Relaxed structures: Pnma BiCuS2(001) on Pnma CuSbS2(001)

1 cell of BiCuS2(001) on 1 of CuSbS2(001), with [010] along [010]; the film is strained by −2.2% and −3.2% in the plane and +3.0% along its normal. The learned potential PET-MAD placed the film on the substrate, for up to three pairs of terminations. DFT then relaxed up to 6 Å on each side of the interface, with the rest of the substrate held and the rest of the film rigid, and the same atoms of each slab alone.

The interface (8 Bi, 16 Cu, 32 S and 8 Sb atoms), relaxed in r2SCAN+rVV10:
64
Lattice="3.7688 0 0 0 6.0424 0 0 0 71.68" pbc="T T F"
S 0.941 2.344 7.515
Cu 0.945 4.447 8.181
S 2.829 5.472 8.607
Sb 2.827 1.808 9.157
Sb 0.94 4.441 11.139
S 0.942 0.787 11.6
Cu 2.827 1.506 12.665
S 2.827 3.78 12.752
S 2.827 0.758 14.818
Cu 2.827 4.527 14.905
S 0.942 3.774 15.988
Sb 0.942 1.37 16.472
Sb 2.827 4.672 18.305
S 2.827 2.269 18.79
Cu 0.942 1.515 19.873
S 0.942 5.284 19.959
S 0.942 2.263 22.026
Cu 0.942 4.536 22.112
S 2.827 5.29 23.196
Sb 2.827 1.651 23.68
Sb 0.942 4.391 25.513
S 0.942 0.752 25.997
Cu 2.827 1.506 27.081
S 2.827 3.78 27.167
S 2.827 0.758 29.233
Cu 2.827 4.527 29.32
S 0.943 3.788 30.386
Sb 0.941 1.393 30.88
Sb 2.836 4.714 32.716
S 2.835 2.317 33.192
Cu 0.951 1.567 34.263
S 0.951 5.346 34.365
S 0.959 2.349 36.389
Cu 0.959 4.611 36.523
S 2.843 5.305 37.642
Bi 2.844 1.77 38.145
Bi 0.96 4.526 40.025
S 0.962 0.992 40.503
Cu 2.848 1.691 41.613
S 2.844 3.949 41.785
S 2.845 0.929 43.763
Cu 2.845 4.712 43.93
S 0.96 4.02 45.054
Bi 0.963 1.496 45.531
Bi 2.85 4.808 47.431
S 2.844 2.284 47.904
Cu 0.96 1.586 49.027
S 0.964 5.372 49.2
S 0.962 2.35 51.172
Cu 0.962 4.609 51.345
S 2.847 5.302 52.468
Bi 2.843 1.785 52.94
Bi 0.957 4.511 54.836
S 0.963 0.993 55.314
Cu 2.848 1.691 56.435
S 2.844 3.949 56.607
S 2.845 0.929 58.585
Cu 2.845 4.712 58.752
S 0.96 4.045 59.897
Bi 0.958 1.522 60.318
Bi 2.85 4.763 62.413
S 2.846 2.23 62.823
Cu 0.963 1.256 63.459
S 0.964 5.222 64.19

The strained slab of Pnma BiCuS2(001) alone (8 Bi, 8 Cu and 16 S atoms), relaxed in r2SCAN+rVV10:
32
Lattice="3.7688 0 0 0 6.0424 0 0 0 43.2" pbc="T T F"
S 0.967 2.243 7.603
Cu 0.966 4.34 8.3
S 2.851 5.291 8.941
Bi 2.851 1.785 9.373
Bi 0.965 4.571 11.467
S 0.968 1.045 11.867
Cu 2.853 1.713 13.026
S 2.849 3.97 13.198
S 2.85 0.951 15.176
Cu 2.851 4.733 15.343
S 0.965 4.042 16.467
Bi 0.968 1.518 16.944
Bi 2.855 4.83 18.844
S 2.849 2.306 19.317
Cu 0.965 1.607 20.44
S 0.969 5.393 20.613
S 0.967 2.372 22.585
Cu 0.968 4.631 22.758
S 2.852 5.323 23.881
Bi 2.849 1.806 24.353
Bi 0.963 4.533 26.249
S 0.969 1.015 26.727
Cu 2.853 1.713 27.848
S 2.849 3.97 28.02
S 2.85 0.951 29.997
Cu 2.851 4.733 30.165
S 0.965 4.067 31.309
Bi 0.963 1.544 31.73
Bi 2.855 4.785 33.826
S 2.852 2.252 34.236
Cu 0.968 1.278 34.872
S 0.969 5.244 35.603

The interface (8 Bi, 16 Cu, 32 S and 8 Sb atoms), relaxed in r2SCAN+rVV10:
64
Lattice="3.7688 0 0 0 6.0424 0 0 0 71.68" pbc="T T F"
Sb 0.948 4.495 7.547
S 0.947 0.781 7.926
Cu 2.834 1.495 8.994
S 2.831 3.757 9.124
S 2.822 0.765 11.159
Cu 2.826 4.528 11.258
S 0.942 3.774 12.317
Sb 0.942 1.37 12.801
Sb 2.827 4.672 14.634
S 2.827 2.269 15.119
Cu 0.942 1.515 16.202
S 0.942 5.284 16.288
S 0.942 2.263 18.355
Cu 0.942 4.536 18.441
S 2.827 5.29 19.525
Sb 2.827 1.651 20.009
Sb 0.942 4.391 21.842
S 0.942 0.752 22.326
Cu 2.827 1.506 23.41
S 2.827 3.78 23.496
S 2.827 0.758 25.562
Cu 2.827 4.527 25.649
S 0.942 3.774 26.732
Sb 0.942 1.37 27.216
Sb 2.827 4.672 29.049
S 2.827 2.269 29.534
Cu 0.937 1.493 30.577
S 0.905 5.277 30.722
S 1.127 2.345 32.665
Cu 0.803 4.579 32.929
S 2.663 5.32 34.031
Sb 3.008 1.678 34.262
Cu 1.887 5.298 36.308
S 1.469 3.092 36.49
S 3.723 0.007 37.511
Bi 3.375 2.469 38.212
Bi 1.552 5.213 39.979
S 1.579 1.658 40.53
Cu 3.473 2.379 41.589
S 3.469 4.636 41.761
S 3.47 1.617 43.739
Cu 3.47 5.399 43.906
S 1.585 4.708 45.03
Bi 1.588 2.184 45.507
Bi 3.475 5.496 47.407
S 3.469 2.972 47.881
Cu 1.585 2.273 49.003
S 1.589 0.017 49.176
S 1.587 3.038 51.148
Cu 1.587 5.297 51.321
S 3.472 5.989 52.444
Bi 3.468 2.472 52.916
Bi 1.582 5.199 54.812
S 1.588 1.681 55.29
Cu 3.473 2.379 56.411
S 3.469 4.636 56.583
S 3.47 1.617 58.561
Cu 3.47 5.399 58.728
S 1.585 4.733 59.873
Bi 1.583 2.21 60.294
Bi 3.475 5.451 62.389
S 3.471 2.918 62.799
Cu 1.588 1.944 63.435
S 1.589 5.91 64.166
